Relaxed structures from a DFT study of one Ar atom in phosphosilicate glass with one P to eight Si (modelled as Si32P4O74)

They can include metastable forms, forms that only their symmetry keeps from distorting, and reference structures, such as a clean host or a free molecule. Many lattices were held, and may come from another functional. Learned potentials proposed many of the starting structures, and made any amorphous part.

A cell of the film with one added Ar (1 Ar, 74 O, 4 P and 32 Si atoms), relaxed in r2SCAN+rVV10:
111
Lattice="12.1253 0.0608 -0.2685 0.059 11.2453 0.1404 -0.2671 0.1407 11.6367" pbc="T T T"
O 11.164 3.574 0.065
O 2.434 4.002 0.057
Si 11.029 7.205 0.074
O 3.079 10.439 0.155
Si 6.472 7.999 0.317
O 5.056 8.774 0.309
Si 9.094 9.67 0.32
O 5.447 0.078 0.648
O 7.136 2.065 0.554
O 7.654 9.034 0.699
Si 3.511 3.092 0.827
Si 4.443 10.122 0.941
O 0.919 0.134 1.288
O 6.329 6.777 1.356
O 11.031 6.751 1.636
O 9.676 10.401 1.617
O 2.77 1.947 1.681
O 4.327 4.045 1.84
Si 7.611 2.339 2.091
O 8.494 3.7 2.271
Si 1.564 1.14 2.384
O 4.198 9.909 2.512
O 1.69 6.502 2.585
O 8.532 1.176 2.704
O 0.402 2.105 2.934
Si 6.001 6.74 2.941
O 6.247 2.581 2.965
Si 5.235 3.834 3.148
P 10.563 6.95 3.104
Si 9.199 10.93 3.064
O 6.051 5.206 3.412
O 9.492 5.861 3.351
O 4.59 7.447 3.364
O 10.13 8.282 3.471
O 2.216 0.357 3.619
Si 9.236 4.261 3.589
O 7.184 7.556 3.666
O 7.96 10.115 3.675
O 10.685 3.614 3.818
P 1.174 5.944 3.814
Si 4.349 8.996 3.834
O 1.099 4.399 3.915
O 11.823 6.464 3.951
Si 0.094 3.114 4.133
O 10.467 10.934 4.055
O 4.28 3.595 4.431
Si 7.219 8.957 4.475
O 3.038 9.275 4.74
O 5.669 9.422 4.686
O 8.337 4.03 4.909
O 2.008 6.397 5.08
Si 2.243 10.661 5.058
O 0.714 10.345 5.438
Si 11.255 10.619 5.422
O 0.438 2.445 5.556
O 7.953 8.659 5.867
Si 4.505 3.869 6.006
O 2.939 0.197 6.112
O 10.916 0.688 6.187
O 6.049 4.228 6.285
Si 7.649 4.477 6.308
O 10.785 9.34 6.297
O 3.628 5.175 6.488
P 2.178 5.765 6.534
O 8.018 6.033 6.534
Si 11.76 1.994 6.597
O 3.954 2.588 6.782
O 1.103 4.862 6.911
Si 7.993 7.563 7.044
Si 3.793 1.032 7.18
O 10.736 3.1 7.166
O 5.259 0.412 7.388
O 2.327 7.049 7.403
O 8.207 3.563 7.527
Si 10.466 9.026 7.849
O 6.65 7.763 7.888
O 9.298 7.908 7.931
O 0.634 1.479 8.032
Si 9.561 3.101 8.269
O 7.677 11.229 8.391
O 3.081 0.975 8.636
O 10.117 10.4 8.615
O 11.722 8.426 8.663
O 4.346 7.555 8.943
Si 6.139 11.272 8.859
O 9.442 1.681 9.028
Si 2.804 7.211 8.978
Si 1.769 1.775 9.123
O 2.046 3.353 9.204
Si 5.791 8.197 9.153
O 5.681 9.8 9.345
Si 9.031 11.382 9.254
O 9.91 4.229 9.387
Ar 5.87 4.57 9.573
O 2.515 5.835 9.733
O 2.027 8.401 9.716
O 5.92 1.115 9.916
Si 1.694 4.548 10.214
O 0.095 4.888 10.174
Si 0.518 8.642 10.224
O 6.48 7.565 10.474
O 1.333 1.285 10.591
P 10.831 4.632 10.575
O 0.394 10.137 10.809
O 8.724 10.906 10.772
O 10.227 6.05 10.887
Si 5.579 1.535 11.443
O 4.303 2.544 11.439
O 0.111 7.633 11.435
O 9.784 8.591 11.47
Si 1.327 11.18 11.611

A cell of the film with one added Ar (1 Ar, 74 O, 4 P and 32 Si atoms), relaxed in r2SCAN+rVV10:
111
Lattice="12.1253 0.0608 -0.2685 0.059 11.2453 0.1404 -0.2671 0.1407 11.6367" pbc="T T T"
Si 11.049 7.215 0.047
O 11.209 3.536 0.072
O 2.443 4.03 0.056
O 3.101 10.456 0.149
Si 6.47 7.978 0.337
Si 9.121 9.65 0.277
O 5.063 8.767 0.372
O 7.129 2.097 0.519
O 7.675 9.015 0.628
O 5.455 0.094 0.662
Si 3.501 3.102 0.829
Si 4.452 10.134 0.959
O 0.928 0.109 1.298
O 6.371 6.789 1.416
O 11.064 6.882 1.635
O 9.725 10.309 1.603
O 2.739 1.958 1.663
O 4.312 4.032 1.866
Si 7.616 2.326 2.058
O 8.505 3.672 2.28
Si 1.555 1.136 2.384
O 4.183 9.936 2.527
O 8.527 1.121 2.598
O 1.705 6.466 2.553
O 0.374 2.073 2.945
O 6.257 2.568 2.942
Si 6.002 6.735 2.989
Si 9.199 10.887 3.014
P 10.58 6.968 3.105
Si 5.237 3.809 3.159
O 9.521 5.852 3.258
O 6.026 5.193 3.435
O 4.593 7.466 3.379
O 2.238 0.379 3.619
Si 9.242 4.273 3.582
O 10.129 8.264 3.568
O 7.95 10.062 3.595
O 10.678 3.607 3.843
P 1.185 5.914 3.783
O 7.176 7.513 3.769
Si 4.349 9.016 3.843
O 1.099 4.37 3.885
O 11.84 6.443 3.926
O 10.435 10.938 4.041
Si 0.086 3.098 4.137
O 4.306 3.536 4.455
Si 7.22 8.964 4.486
O 5.674 9.45 4.684
O 3.04 9.292 4.754
O 8.339 4.118 4.909
O 2.024 6.36 5.049
Si 2.238 10.678 5.053
O 0.701 10.362 5.394
Si 11.246 10.631 5.396
Ar 7.52 1.145 5.577
O 0.442 2.449 5.567
O 7.955 8.756 5.896
Si 4.521 3.849 6.024
O 2.908 0.221 6.118
O 10.911 0.699 6.162
O 6.046 4.288 6.296
Si 7.643 4.562 6.306
O 10.792 9.358 6.283
O 3.593 5.124 6.493
P 2.155 5.739 6.512
O 7.994 6.121 6.514
Si 11.739 2.005 6.596
O 4.039 2.555 6.826
O 1.059 4.858 6.882
O 10.696 3.106 7.142
Si 8.003 7.638 7.055
Si 3.783 1.006 7.205
O 5.204 0.297 7.437
O 2.303 7.03 7.371
O 8.198 3.677 7.547
Si 10.484 9.061 7.838
O 6.688 7.843 7.935
O 9.324 7.938 7.931
O 0.584 1.5 8.059
Si 9.535 3.131 8.26
O 7.635 11.128 8.45
O 3.04 0.969 8.644
O 11.751 8.466 8.634
O 10.123 10.437 8.597
Si 2.803 7.201 8.936
O 4.348 7.52 8.861
Si 6.098 11.21 8.913
O 9.354 1.696 8.973
Si 1.738 1.78 9.135
O 2.04 3.354 9.206
Si 5.769 8.17 9.184
Si 9.011 11.383 9.248
O 9.93 4.209 9.411
O 5.633 9.762 9.46
O 2.517 5.834 9.708
O 2.053 8.403 9.685
O 5.89 1.109 9.916
Si 1.699 4.556 10.211
O 0.101 4.894 10.179
Si 0.546 8.649 10.199
O 6.395 7.477 10.505
O 1.317 1.296 10.609
P 10.853 4.609 10.595
O 0.423 10.133 10.806
O 8.768 10.944 10.788
O 10.242 6.016 10.941
Si 5.567 1.548 11.44
O 4.295 2.562 11.436
O 0.129 7.62 11.39
O 9.797 8.582 11.372
Si 1.34 11.18 11.617

A cell of the film with one added Ar (1 Ar, 74 O, 4 P and 32 Si atoms), relaxed in r2SCAN+rVV10:
111
Lattice="12.1253 0.0608 -0.2685 0.059 11.2453 0.1404 -0.2671 0.1407 11.6367" pbc="T T T"
O 2.396 3.908 0.014
O 10.99 3.546 0.133
Si 11.009 7.171 0.068
O 3.1 10.428 0.111
Si 9.085 9.65 0.346
Si 6.494 7.971 0.358
O 5.072 8.74 0.387
O 7.141 2.064 0.544
O 5.46 0.062 0.638
Si 3.513 3.069 0.807
O 7.66 9.014 0.757
Si 4.443 10.115 0.945
O 0.968 0.131 1.338
O 6.403 6.717 1.359
O 11.068 6.698 1.623
O 9.664 10.43 1.611
O 2.803 1.941 1.711
O 4.314 4.066 1.789
Si 7.598 2.348 2.088
O 8.492 3.7 2.298
Si 1.593 1.156 2.433
O 4.114 9.981 2.506
O 1.78 6.3 2.593
O 8.488 1.173 2.722
O 6.22 2.602 2.934
Si 5.977 6.741 2.924
O 0.441 2.14 2.995
Si 5.198 3.845 3.115
P 10.605 6.942 3.086
O 4.567 7.514 3.15
Si 9.154 10.924 3.058
O 5.983 5.217 3.429
O 9.555 5.846 3.383
O 10.152 8.278 3.411
Si 9.231 4.258 3.619
O 2.213 0.411 3.705
O 7.137 7.539 3.702
O 7.932 10.085 3.66
Si 4.299 8.993 3.785
O 10.664 3.573 3.882
P 1.225 5.91 3.869
O 11.89 6.523 3.926
O 10.423 10.912 4.042
O 1.084 4.393 4.144
Si 0.082 3.096 4.226
O 4.227 3.569 4.379
Si 7.15 8.96 4.474
O 5.611 9.461 4.621
O 2.951 9.239 4.657
O 8.299 4.074 4.924
O 1.98 6.454 5.136
Si 2.19 10.612 5.061
O 0.651 10.299 5.401
Si 11.198 10.565 5.401
O 0.391 2.452 5.677
O 4.381 7.108 5.805
O 7.866 8.688 5.883
Si 4.443 3.775 5.963
O 10.84 0.633 6.162
P 3.156 6.425 6.192
O 5.967 4.204 6.273
Si 7.563 4.502 6.308
O 10.734 9.294 6.291
O 2.918 11.295 6.329
O 3.375 4.912 6.511
O 7.909 6.056 6.563
Si 11.676 1.899 6.656
O 3.946 2.45 6.688
Ar 11.522 5.851 6.863
Si 7.896 7.594 7.061
Si 3.741 0.937 7.186
O 10.663 3.001 7.252
O 5.196 0.308 7.414
O 2.396 7.01 7.418
O 8.128 3.582 7.524
O 6.574 7.812 7.926
O 9.217 7.93 7.942
Si 10.403 9.027 7.851
O 0.541 1.329 8.078
Si 9.438 3.066 8.301
O 7.594 11.057 8.415
O 3.037 0.991 8.647
O 10.082 10.423 8.592
O 11.661 8.448 8.681
Si 6.063 11.185 8.894
O 9.249 1.649 9.04
Si 2.771 7.158 9.018
Si 1.689 1.728 9.127
O 1.853 3.334 9.121
O 4.331 7.396 9.119
Si 5.735 8.158 9.223
Si 8.942 11.324 9.256
O 9.794 4.183 9.428
O 5.526 9.755 9.427
O 2.34 5.802 9.734
O 1.986 8.385 9.684
O 5.916 1.085 9.907
Si 1.58 4.486 10.214
O -0.021 4.794 10.242
Si 0.487 8.634 10.226
O 6.519 7.568 10.507
O 1.309 1.274 10.621
P 10.701 4.585 10.627
O 8.686 10.856 10.778
O 10.148 6.032 10.896
O 0.39 10.111 10.865
Si 5.588 1.519 11.435
O 4.311 2.531 11.419
O 0.086 7.581 11.403
O 9.787 8.577 11.505
Si 1.338 11.163 11.644

A cell of the film with one added Ar (1 Ar, 74 O, 4 P and 32 Si atoms), relaxed in r2SCAN+rVV10:
111
Lattice="12.1253 0.0608 -0.2685 0.059 11.2453 0.1404 -0.2671 0.1407 11.6367" pbc="T T T"
Si 10.947 7.201 -0.002
Si 9.119 9.681 0.244
Si 6.499 8.063 0.335
O 5.062 8.801 0.275
O 3.04 10.426 0.272
O 7.164 2.032 0.512
O 5.416 0.096 0.7
O 7.643 9.158 0.654
Si 3.552 3.079 0.763
Si 4.442 10.111 0.983
O 0.876 0.243 1.321
O 6.396 6.895 1.429
Ar 0.243 4.49 1.56
O 11.029 7.094 1.619
O 9.773 10.248 1.591
O 2.794 1.977 1.664
O 4.38 4.026 1.774
Si 7.672 2.271 2.045
O 8.63 3.575 2.249
Si 1.617 1.177 2.423
O 4.261 9.836 2.547
O 8.553 1.053 2.601
O 1.821 6.557 2.723
O 6.313 2.564 2.92
Si 6.055 6.738 3.001
Si 9.249 10.828 3.01
O 0.544 2.153 3.117
Si 5.287 3.81 3.087
O 9.57 5.801 3.116
P 10.551 6.995 3.088
O 6.11 5.174 3.337
Si 9.322 4.239 3.542
O 4.638 7.408 3.464
O 2.308 0.302 3.567
O 10.032 8.215 3.668
O 8.009 10.044 3.663
O 7.226 7.484 3.814
O 10.777 3.647 3.92
P 1.217 6.029 3.925
O 11.819 6.477 3.891
Si 4.399 8.969 3.894
O 10.533 10.881 3.977
O 1.205 4.488 4.175
Si 0.203 3.179 4.299
O 4.324 3.592 4.374
Si 7.268 8.937 4.533
O 5.722 9.423 4.721
O 8.351 4.125 4.822
O 3.096 9.281 4.801
Si 2.297 10.675 5.054
O 1.911 6.598 5.215
O 0.76 10.382 5.426
Si 11.29 10.627 5.37
O 0.544 2.497 5.713
Si 4.513 3.939 5.942
O 7.956 8.724 5.963
O 2.972 0.283 6.069
O 10.901 0.727 6.069
O 6.032 4.428 6.189
Si 7.647 4.567 6.213
O 10.805 9.38 6.278
O 3.559 5.195 6.405
O 8.141 6.074 6.523
Si 11.742 1.968 6.634
P 2.167 5.88 6.609
O 4.061 2.646 6.768
O 10.706 3.092 7.128
O 1.069 5.042 7.06
Si 8.042 7.583 7.095
Si 3.827 1.095 7.156
O 5.261 0.413 7.393
O 8.118 3.539 7.374
O 2.462 7.143 7.468
Si 10.495 9.117 7.84
O 6.673 7.637 7.934
O 9.33 7.994 7.986
O 0.516 1.356 8.113
Si 9.47 3.163 8.156
O 7.682 11.163 8.402
O 3.059 1.033 8.581
O 11.794 8.55 8.61
O 10.162 10.515 8.579
Si 6.136 11.203 8.842
O 9.336 1.777 8.97
Si 8.977 0.204 9.092
Si 1.714 1.739 9.113
O 1.903 3.333 9.131
O 9.786 4.472 9.099
Si 2.819 7.218 9.073
O 4.388 7.408 9.139
Si 5.823 8.112 9.195
O 5.659 9.72 9.272
O 2.343 5.843 9.723
O 2.064 8.433 9.8
O 5.919 1.009 9.929
Si 1.587 4.511 10.17
O -0.026 4.78 10.239
Si 0.524 8.666 10.229
P 10.616 4.552 10.417
O 6.56 7.568 10.528
O 1.376 1.254 10.604
O 8.806 10.994 10.772
O 0.373 10.116 10.919
O 10.137 5.931 11.02
O 10.421 3.374 11.247
O 0.026 7.564 11.318
O 9.686 8.554 11.277
Si 5.595 1.496 11.434
O 4.339 2.528 11.376
O 2.214 4.097 11.592
Si 1.307 11.191 11.679

A cell of the film with one added Ar (1 Ar, 74 O, 4 P and 32 Si atoms), relaxed in r2SCAN+rVV10:
111
Lattice="12.1253 0.0608 -0.2685 0.059 11.2453 0.1404 -0.2671 0.1407 11.6367" pbc="T T T"
O 2.391 3.943 0.001
O 11.106 3.533 0.087
Si 11.02 7.174 0.097
O 3.06 10.419 0.182
Si 6.519 8.066 0.337
O 5.167 8.931 0.256
Si 9.159 9.682 0.332
O 7.148 2.05 0.518
Ar 3.378 6.729 0.622
O 7.723 9.06 0.725
O 5.362 0.189 0.776
Si 3.489 3.067 0.781
Si 4.434 10.163 0.974
O 0.877 0.126 1.285
O 6.324 6.884 1.409
O 2.761 1.897 1.615
O 9.734 10.395 1.64
O 10.977 6.753 1.669
O 4.267 4.01 1.836
Si 7.6 2.307 2.065
O 8.483 3.663 2.25
Si 1.55 1.134 2.363
O 4.168 9.837 2.518
O 1.521 6.581 2.64
O 8.505 1.14 2.693
O 0.425 2.132 2.931
O 6.225 2.562 2.918
Si 5.988 6.747 2.984
Si 5.215 3.811 3.119
P 10.478 6.934 3.128
Si 9.195 10.904 3.073
O 9.41 5.836 3.336
O 6.032 5.186 3.357
O 4.57 7.418 3.453
O 10.039 8.262 3.5
O 2.203 0.345 3.594
Si 9.202 4.23 3.575
O 7.955 10.086 3.685
O 10.662 3.607 3.805
O 7.158 7.527 3.764
O 1.06 4.425 3.949
P 1.068 5.973 3.867
Si 4.324 8.981 3.873
O 11.705 6.432 4.017
Si 0.075 3.118 4.138
O 10.462 10.913 4.064
O 4.297 3.567 4.428
Si 7.198 8.959 4.517
O 5.649 9.443 4.7
O 3.013 9.286 4.77
O 8.301 3.985 4.891
O 1.924 6.446 5.102
Si 2.236 10.688 5.063
Si 11.238 10.63 5.442
O 0.708 10.411 5.481
O 0.401 2.445 5.563
O 7.901 8.692 5.934
Si 4.501 3.888 5.996
O 2.971 0.247 6.075
O 10.833 0.708 6.175
O 6.035 4.283 6.292
Si 7.643 4.482 6.29
O 10.797 9.336 6.31
O 3.6 5.194 6.423
P 2.16 5.794 6.535
O 8.071 6.029 6.478
Si 11.723 1.979 6.601
O 3.962 2.624 6.811
O 1.092 4.897 6.943
Si 7.989 7.537 7.054
Si 3.806 1.058 7.175
O 10.746 3.107 7.212
O 5.274 0.446 7.392
O 2.364 7.081 7.388
O 8.19 3.566 7.513
O 6.644 7.615 7.92
O 9.291 7.9 7.939
Si 10.466 9.009 7.859
O 0.602 1.373 7.994
Si 9.532 3.098 8.275
O 7.666 11.161 8.431
O 3.069 0.952 8.616
O 10.127 10.388 8.62
O 11.715 8.391 8.673
Si 6.116 11.209 8.855
O 9.41 1.666 9.003
Si 2.794 7.161 8.982
O 4.353 7.418 9.038
Si 1.722 1.699 9.093
O 1.941 3.283 9.157
Si 5.787 8.112 9.167
O 5.625 9.719 9.232
Si 9.033 11.362 9.26
O 9.829 4.211 9.422
O 2.415 5.753 9.622
O 2.022 8.354 9.723
O 5.88 0.992 9.962
Si 1.616 4.482 10.164
O 0.022 4.836 10.178
Si 0.511 8.582 10.238
O 6.517 7.58 10.511
O 1.296 1.214 10.562
P 10.768 4.597 10.601
O 0.381 10.066 10.847
O 8.782 10.925 10.796
O 10.187 6.02 10.93
O 4.319 2.592 11.382
O 0.106 7.555 11.438
Si 5.559 1.536 11.451
O 9.826 8.593 11.466
Si 1.301 11.136 11.623

A cell of the film (74 O, 4 P and 32 Si atoms), relaxed in r2SCAN+rVV10:
110
Lattice="12.1253 0.0608 -0.2685 0.059 11.2453 0.1404 -0.2671 0.1407 11.6367" pbc="T T T"
O 11.214 3.569 0.048
O 2.45 4.018 0.049
Si 11.028 7.199 0.079
O 3.076 10.443 0.159
Si 6.454 7.985 0.312
O 5.046 8.773 0.31
Si 9.085 9.66 0.306
O 5.441 0.088 0.635
O 7.147 2.062 0.557
O 7.645 9.019 0.668
Si 3.52 3.103 0.822
Si 4.443 10.127 0.939
O 0.917 0.137 1.29
O 6.319 6.775 1.365
O 11.011 6.742 1.641
O 9.658 10.392 1.607
O 2.771 1.949 1.658
O 4.319 4.047 1.858
Si 7.612 2.336 2.097
O 8.493 3.696 2.286
Si 1.567 1.15 2.376
O 4.213 9.916 2.513
O 1.677 6.51 2.581
O 8.533 1.172 2.708
O 0.406 2.114 2.929
Si 5.995 6.738 2.949
O 6.245 2.578 2.965
P 10.55 6.946 3.11
Si 9.191 10.92 3.058
Si 5.234 3.83 3.16
O 6.045 5.204 3.425
O 9.485 5.855 3.371
O 4.584 7.449 3.368
O 10.113 8.279 3.471
O 2.228 0.374 3.612
Si 9.229 4.255 3.608
O 7.179 7.551 3.676
O 7.946 10.111 3.665
O 10.68 3.608 3.832
P 1.164 5.95 3.811
Si 4.35 8.999 3.834
O 1.09 4.405 3.912
O 11.815 6.47 3.953
O 10.459 10.919 4.047
Si 0.093 3.115 4.133
O 4.287 3.584 4.448
Si 7.216 8.955 4.478
O 3.035 9.284 4.731
O 5.666 9.418 4.697
O 8.327 4.022 4.927
Si 2.244 10.671 5.047
O 2.001 6.4 5.076
O 0.714 10.354 5.414
Si 11.257 10.614 5.411
O 0.442 2.442 5.553
O 7.962 8.667 5.866
Si 4.5 3.868 6.022
O 2.934 0.202 6.109
O 10.915 0.684 6.173
O 6.039 4.24 6.316
Si 7.642 4.483 6.325
O 10.806 9.333 6.294
O 3.61 5.171 6.491
P 2.162 5.766 6.53
O 8.016 6.04 6.529
Si 11.752 1.992 6.588
O 3.957 2.585 6.801
O 1.084 4.865 6.904
Si 8.003 7.57 7.041
O 10.713 3.095 7.138
Si 3.786 1.026 7.187
O 5.246 0.393 7.399
O 2.305 7.053 7.397
O 8.197 3.583 7.556
Si 10.478 9.025 7.845
O 6.669 7.777 7.895
O 9.313 7.904 7.923
O 0.614 1.488 8.036
Si 9.563 3.103 8.267
O 7.68 11.242 8.38
O 3.063 0.964 8.636
O 10.12 10.402 8.601
O 11.726 8.425 8.672
O 4.34 7.589 8.891
Si 6.146 11.273 8.863
O 9.45 1.682 9.025
Si 2.806 7.217 8.963
Si 1.756 1.774 9.123
O 2.048 3.349 9.2
Si 5.791 8.198 9.15
Si 9.036 11.383 9.244
O 9.947 4.226 9.377
O 5.712 9.8 9.373
O 2.556 5.826 9.71
O 2.027 8.388 9.728
O 5.927 1.127 9.911
Si 1.716 4.556 10.203
O 0.121 4.918 10.163
Si 0.519 8.639 10.234
O 6.434 7.523 10.474
O 1.324 1.288 10.592
P 10.864 4.635 10.565
O 0.395 10.136 10.811
O 8.726 10.899 10.759
O 10.242 6.042 10.887
Si 5.587 1.545 11.439
O 4.327 2.575 11.434
O 0.112 7.636 11.45
O 9.781 8.582 11.465
Si 1.323 11.182 11.614

A cell of the film with one added Ar (1 Ar, 74 O, 4 P and 32 Si atoms), relaxed in r2SCAN+rVV10:
111
Lattice="12.0731 -0.0934 -0.0073 -0.094 11.4388 0.0469 -0.0072 0.0464 11.8446" pbc="T T T"
O 0.376 0.666 0.132
O 3.02 1.071 0.097
Si 4.09 5.953 0.176
O 5.564 1.667 0.294
O 1.314 3.097 0.345
Si 8.555 10.19 0.415
O 9.923 11.03 0.361
Si 7.136 1.415 0.462
O 7.597 4.834 0.463
O 7.321 11.237 0.554
Si 1.597 1.534 0.668
Si 1.436 4.637 0.748
O 4.027 9.885 0.741
O 9.978 2.745 0.807
P 6.95 6.096 0.784
O 2.996 5.028 0.913
O 5.422 6.009 1.131
O 8.596 9.241 1.731
O 7.627 2.174 1.819
O 7.59 6.806 2.039
O 6.044 8.841 2.05
Si 9.139 2.635 2.199
O 0.693 4.835 2.196
Si 4.653 9.618 2.183
O 1.586 1.282 2.256
O 0.723 7.403 2.372
Si 7.498 8.373 2.53
O 4.896 11.04 2.948
O 9.361 4.017 3.034
P 0.549 6.136 3.064
O 3.665 8.702 3.1
O 9.643 1.465 3.186
Si 1.114 0.374 3.48
O 1.797 10.418 3.595
O 11.532 11.326 3.578
O 11.212 5.852 3.72
O 7.699 8.539 4.127
Si 10.263 0.409 4.215
Si 10.291 4.593 4.221
O 1.609 5.866 4.204
Si 2.797 9.389 4.292
O 9.153 10.646 4.586
Si 5.042 11.156 4.561
O 1.52 1.308 4.731
O 11.316 3.472 4.804
O 4.801 1.26 4.945
O 6.534 10.766 4.997
Si 7.866 9.843 5.109
O 2.007 8.3 5.186
O 3.886 10.209 5.208
Si 2.354 6.729 5.365
O 3.987 6.65 5.352
O 9.366 5.091 5.458
O 10.607 1.102 5.645
Si 11.192 2.527 6.129
O 5.089 3.364 6.157
Si 1.685 1.422 6.302
P 4.674 1.879 6.378
O 6.078 5.7 6.619
Si 4.976 6.87 6.632
Ar 11.027 8.044 6.552
O 3.146 2.006 6.665
O 5.785 8.248 6.703
O 8.02 9.44 6.68
O 7.627 3.619 6.836
O 1.831 6.089 6.761
O 0.549 2.408 6.867
Si 9.058 4.366 6.882
O 1.456 11.327 6.926
Si 6.152 4.173 7.115
O 10.192 3.245 7.165
O 5.427 1.197 7.423
Si 6.85 8.961 7.706
O 4.029 6.839 7.954
O 9.053 5.421 8.093
O 3.477 10.548 8.071
Si 2.66 5.99 8.156
P 1.991 10.931 8.343
O 6.095 10.177 8.45
O 3.113 4.482 8.535
O 5.729 4.073 8.664
O 1.247 9.587 8.665
O 7.407 7.983 8.881
Si 4.698 10.47 9.181
O 1.906 0.543 9.3
O 11.372 5.625 9.308
O 1.806 6.602 9.358
Si 4.366 4.158 9.535
Si 9.782 5.429 9.539
O 4.827 0.291 10.108
O 4.286 9.181 10.09
Si 0.426 6.47 10.18
Si 0.599 9.425 10.192
O 4.052 2.795 10.275
O 9.587 4.025 10.289
O 9.209 6.725 10.331
O 11.497 10.426 10.253
O 10.508 1.522 10.406
Si 8.02 7.816 10.372
O 11.997 7.891 10.408
O 4.512 5.37 10.601
O 8.427 9.274 10.944
Si 11.139 0.221 11.15
Si 4.341 1.453 11.105
O 7.998 2.052 11.063
Si 9.513 2.635 11.083
O 1.861 9.52 11.202
Si 3.384 9.014 11.419
O 0.693 5.637 11.53
O 6.93 7.218 11.462
O 3.453 7.463 11.85

A cell of the film with one added Ar (1 Ar, 74 O, 4 P and 32 Si atoms), relaxed in r2SCAN+rVV10:
111
Lattice="12.0731 -0.0934 -0.0073 -0.094 11.4388 0.0469 -0.0072 0.0464 11.8446" pbc="T T T"
O 0.388 0.66 0.134
O 3.032 1.074 0.098
Si 4.073 5.979 0.156
O 5.576 1.667 0.294
O 1.317 3.092 0.34
Si 8.565 10.191 0.414
O 9.932 11.033 0.367
Si 7.147 1.417 0.462
O 7.549 4.834 0.459
O 7.331 11.238 0.554
Si 1.607 1.533 0.67
Si 1.421 4.636 0.731
O 4.037 9.894 0.74
O 9.987 2.753 0.812
P 6.928 6.11 0.778
O 2.974 5.052 0.878
O 5.398 6.056 1.119
O 8.6 9.235 1.725
O 7.638 2.173 1.821
O 7.577 6.806 2.035
O 6.048 8.856 2.065
Si 9.148 2.635 2.203
O 0.684 4.828 2.183
Si 4.65 9.622 2.188
O 1.596 1.283 2.258
O 0.727 7.393 2.368
Si 7.502 8.373 2.53
Ar 4.657 3.592 3.043
O 9.362 4.018 3.04
O 4.883 11.037 2.971
P 0.552 6.126 3.057
O 3.654 8.694 3.085
O 9.654 1.465 3.189
Si 1.128 0.382 3.489
O 1.809 10.425 3.61
O 11.546 11.335 3.593
O 11.219 5.848 3.724
O 7.719 8.529 4.125
Si 10.271 0.41 4.221
Si 10.294 4.593 4.226
O 1.617 5.846 4.191
Si 2.793 9.37 4.289
O 9.159 10.646 4.584
Si 5.041 11.122 4.585
O 1.54 1.323 4.735
O 11.318 3.47 4.81
O 4.797 1.211 5.008
O 6.539 10.741 5.004
Si 7.881 9.831 5.11
O 1.989 8.279 5.17
O 3.894 10.157 5.22
O 3.988 6.649 5.34
Si 2.355 6.713 5.354
O 9.372 5.094 5.464
O 10.604 1.103 5.654
Si 11.192 2.527 6.136
O 5.093 3.334 6.185
Si 1.686 1.422 6.311
P 4.672 1.854 6.426
O 6.069 5.683 6.608
Si 4.977 6.864 6.622
O 3.145 1.994 6.704
O 5.8 8.234 6.696
O 8.038 9.424 6.68
O 7.631 3.612 6.829
O 1.835 6.072 6.751
O 0.549 2.408 6.873
Si 9.058 4.365 6.884
O 1.451 11.323 6.921
Si 6.156 4.164 7.12
O 10.195 3.249 7.173
O 5.423 1.192 7.485
Si 6.858 8.954 7.701
O 4.027 6.841 7.941
O 9.039 5.418 8.098
Si 2.664 5.982 8.147
O 3.477 10.554 8.066
P 1.988 10.931 8.338
O 6.096 10.171 8.436
O 3.131 4.479 8.527
O 5.747 4.079 8.674
O 1.247 9.586 8.662
O 7.412 7.983 8.881
Si 4.703 10.482 9.17
O 1.902 0.544 9.295
O 11.364 5.644 9.284
O 1.805 6.587 9.35
Si 4.379 4.166 9.536
Si 9.78 5.434 9.538
O 4.835 0.299 10.105
O 4.289 9.198 10.085
Si 0.422 6.47 10.167
Si 0.602 9.434 10.192
O 4.064 2.807 10.287
O 9.6 4.032 10.296
O 9.21 6.727 10.336
O 11.495 10.429 10.252
O 10.521 1.528 10.413
Si 8.025 7.822 10.372
O -0.061 7.988 10.418
O 4.515 5.39 10.589
O 8.44 9.281 10.939
Si 4.352 1.458 11.106
O 8.01 2.057 11.066
Si 9.525 2.64 11.088
Si 11.148 0.223 11.154
O 1.863 9.552 11.2
Si 3.384 9.038 11.412
O 0.661 5.623 11.513
O 6.932 7.234 11.461
O 3.428 7.483 11.828
